Relaxed surfaces of GaCu2O4 (R-3m)

Miller indices refer to the conventional cell with roughly a = 3.2 Å, c = 24.2 Å. A slab's termination, or an adsorbate's site, needn't be the most stable one. Unless it was free, the lattice is the bulk crystal's, which may come from another functional.

A (10-11) slab (16 Cu, 8 Ga and 32 O atoms), relaxed in r2SCAN:
56
Lattice="3.2022 0 0 0 16.3682 0 0 0 24.0339" pbc="T T F"
O 1.601 7.583 7.202
O 0 15.767 7.202
Cu 1.601 5.717 7.361
Cu 0 13.901 7.361
O 1.601 3.886 7.458
O 0 12.07 7.458
O 0 5.9 8.08
O 1.601 14.084 8.08
Cu 0 3.145 8.236
Ga 0 8.176 8.165
Cu 1.601 11.329 8.236
Ga 1.601 16.36 8.165
O 0 1.276 8.823
O 1.601 9.46 8.823
O 0 3.836 9.997
Cu 0 5.782 10.024
O 0 7.709 10.036
O 1.601 12.02 9.997
Cu 1.601 13.966 10.024
O 1.601 15.893 10.036
Ga 0 0.648 10.716
Ga 1.601 8.832 10.716
O 1.601 5.595 11.027
O 0 13.779 11.027
Cu 1.601 3.612 11.172
Cu 0 11.796 11.172
O 1.601 1.691 11.454
O 0 9.875 11.454
O 1.601 8.059 12.58
O 0 16.243 12.58
Cu 1.601 6.139 12.862
Cu 0 14.323 12.862
O 1.601 4.156 13.007
O 0 12.34 13.007
Ga 1.601 0.918 13.318
Ga 0 9.102 13.318
O 0 2.042 13.998
Cu 0 3.969 14.01
O 0 5.914 14.036
O 1.601 10.226 13.998
Cu 1.601 12.153 14.01
O 1.601 14.098 14.036
O 1.601 0.29 15.21
O 0 8.474 15.211
Cu 0 6.606 15.798
Cu 1.601 14.79 15.798
Ga 0 1.574 15.868
Ga 1.601 9.758 15.868
O 0 3.85 15.953
O 1.601 12.035 15.953
O 1.601 5.864 16.576
O 0 14.048 16.576
Cu 1.601 4.033 16.673
Cu 0 12.218 16.673
O 1.601 2.168 16.832
O 0 10.352 16.832

A (11-20) slab (28 Cu, 14 Ga and 56 O atoms), relaxed in r2SCAN:
98
Lattice="5.5464 0 0 -1.8488 16.2635 0 0 0 23.7466" pbc="T T F"
O 2.652 3.407 6.711
O 4.744 4.725 6.711
O -1.046 11.538 6.711
O 1.046 12.857 6.711
Cu 4.395 2.922 7.113
Cu 3 5.21 7.113
Cu 0.698 11.053 7.113
Cu -0.698 13.342 7.113
O 4.327 1.001 7.321
O 3.068 7.131 7.321
O 0.63 9.132 7.321
O -0.63 15.263 7.321
Ga 2.773 0 7.587
Ga -0.924 8.132 7.587
Cu 1.91 2.966 8.502
O 0.028 3.103 8.504
O 1.821 5.028 8.504
Cu -0.061 5.166 8.502
Cu 3.759 11.097 8.502
O 1.877 11.235 8.504
O 3.67 13.16 8.504
Cu 1.787 13.298 8.502
Ga 0 0 8.727
Ga 1.849 8.132 8.727
O 1.788 1.026 8.836
O 0.06 7.106 8.836
O 3.637 9.158 8.836
O 1.909 15.237 8.836
Cu 4.632 2.874 10.211
O 2.726 3.244 10.184
O 4.669 4.888 10.184
Cu 2.763 5.257 10.211
Cu 0.935 11.006 10.211
O -0.971 11.376 10.184
O 0.971 13.02 10.184
Cu -0.935 13.389 10.211
O 4.609 0.934 10.319
O 2.786 7.198 10.319
O 0.912 9.065 10.319
O -0.912 15.33 10.319
Ga 2.773 0 10.401
Ga -0.924 8.132 10.401
Ga 0 0 11.873
O 1.87 0.977 11.873
Cu 1.876 2.932 11.873
O -0.03 3.175 11.873
O 1.879 4.957 11.873
Cu -0.028 5.2 11.873
O -0.022 7.155 11.873
Ga 1.849 8.132 11.873
O 3.719 9.109 11.873
Cu 3.725 11.064 11.873
O 1.819 11.306 11.873
O 3.727 13.089 11.873
Cu 1.821 13.332 11.873
O 1.827 15.287 11.873
Ga 2.773 0 13.346
Ga -0.924 8.132 13.346
O 4.609 0.934 13.427
O 2.786 7.198 13.427
O 0.912 9.065 13.427
O -0.912 15.33 13.427
Cu 4.632 2.874 13.536
Cu 2.763 5.257 13.536
Cu 0.935 11.006 13.536
Cu -0.935 13.389 13.536
O 2.726 3.244 13.562
O 4.669 4.888 13.562
O -0.971 11.376 13.562
O 0.971 13.02 13.562
O 1.788 1.026 14.91
O 0.06 7.106 14.91
O 3.637 9.158 14.91
O 1.909 15.237 14.91
Ga 0 0 15.02
Ga 1.849 8.132 15.02
Cu 1.91 2.966 15.245
O 0.028 3.103 15.242
O 1.821 5.028 15.242
Cu -0.061 5.166 15.245
Cu 3.759 11.097 15.245
O 1.877 11.235 15.242
O 3.67 13.16 15.242
Cu 1.787 13.298 15.245
Ga 2.773 0 16.16
Ga -0.924 8.132 16.16
O 4.327 1.001 16.426
O 3.068 7.131 16.426
O 0.63 9.132 16.426
O -0.63 15.263 16.426
Cu 4.395 2.922 16.633
Cu 3 5.21 16.633
Cu 0.698 11.053 16.633
Cu -0.698 13.342 16.633
O 2.652 3.407 17.035
O 4.744 4.725 17.035
O -1.046 11.538 17.035
O 1.046 12.857 17.035

A (0001) slab (4 Cu, 2 Ga and 8 O atoms), relaxed in r2SCAN:
14
Lattice="3.2022 0 0 -1.6011 2.7732 0 0 0 28.6108" pbc="T T F"
O 0 0 7.009
Cu 1.601 0.924 7.374
O 1.601 0.924 9.315
Ga 0 0 10.247
O 0 1.849 11.162
Cu 0 1.849 13.115
O 0 0 13.403
O 0 1.849 15.208
Cu 0 0 15.498
O 0 0 17.448
Ga 0 1.849 18.364
O 1.601 0.924 19.295
Cu 1.601 0.924 21.236
O 0 1.849 21.6

A (11-23) slab (28 Cu, 14 Ga and 56 O atoms), relaxed in r2SCAN with the first 34 atoms held:
98
Lattice="5.5464 0 0 -1.8488 16.5757 0 0 0 24.7903" pbc="T T F"
O 2.773 6.76 10.645
O 1.849 15.047 10.645
Ga 4.622 7.669 10.824
Ga 3.698 15.957 10.824
O 1.849 0.291 11.003
O 0.924 8.579 11.003
Cu 1.849 2.195 11.378
O 0 2.491 11.437
Cu 0.924 10.483 11.378
O -0.924 10.779 11.437
O 1.849 4.25 11.783
Cu 0 4.546 11.841
O 0.924 12.538 11.783
Cu -0.924 12.834 11.841
O 0 6.45 12.216
O -0.924 14.738 12.216
Ga 1.849 7.36 12.395
Ga 0.924 15.648 12.395
O 3.698 8.27 12.574
O 2.773 16.557 12.574
Cu 4.622 1.886 12.949
Cu 3.698 10.174 12.949
O 2.773 2.182 13.007
O 1.849 10.47 13.007
O 4.622 3.941 13.354
Cu 2.773 4.237 13.412
O 3.698 12.229 13.354
Cu 1.849 12.524 13.412
O 2.773 6.141 13.787
O 1.849 14.429 13.787
Ga 4.622 7.051 13.966
Ga 3.698 15.338 13.966
O 0.924 7.96 14.145
O 0 16.248 14.145
O 4.788 6.325 6.964
O 3.863 14.613 6.964
Cu 3.098 5.756 7.4
Cu 2.173 14.044 7.4
O 2.747 7.572 7.757
O 1.822 15.86 7.757
O -0.26 3.383 7.889
O -1.185 11.671 7.889
Ga 4.607 8.057 7.994
Ga 3.683 16.345 7.994
O 1.43 0.996 8.151
O 0.506 9.284 8.151
Cu 1.471 2.897 8.338
O 1.865 4.743 8.324
Cu 0.546 11.185 8.338
O 0.94 13.031 8.324
Cu -0.187 5.234 8.469
Cu -1.111 13.522 8.469
O 0.015 6.938 9.287
Ga 1.815 8.133 9.316
O -0.909 15.226 9.287
Ga 0.891 16.42 9.316
O 4.604 0.712 9.609
O 3.679 8.999 9.609
Cu 4.698 2.61 9.737
O 2.717 2.815 9.703
Cu 3.773 10.898 9.737
O 1.793 11.102 9.703
O 4.72 4.483 10.081
O 3.795 12.771 10.081
Cu 2.721 4.829 10.171
Cu 1.796 13.116 10.171
Cu 1.901 1.603 14.619
Cu 0.977 9.891 14.619
O -0.098 1.949 14.709
O -1.022 10.237 14.709
O 1.905 3.617 15.087
Cu -0.076 3.822 15.054
O 0.981 11.905 15.087
Cu -1 12.11 15.054
O 0.018 5.72 15.181
O -0.906 14.008 15.181
Ga 1.883 6.587 15.474
O 3.683 7.782 15.503
Ga 0.958 14.875 15.474
O 2.758 16.07 15.503
Cu 4.809 1.198 16.321
Cu 3.885 9.486 16.321
O 2.757 1.689 16.466
Cu 3.151 3.534 16.452
O 1.833 9.977 16.466
Cu 2.227 11.822 16.452
O 3.192 5.436 16.64
O 2.267 13.724 16.64
Ga 4.637 6.662 16.796
Ga 3.712 14.95 16.796
O 4.882 3.049 16.901
O 3.958 11.337 16.901
O 0.951 7.148 17.034
O 0.027 15.436 17.034
Cu 1.524 0.676 17.391
Cu 0.6 8.963 17.39
O 5.381 0.107 17.826
O 4.456 8.394 17.826
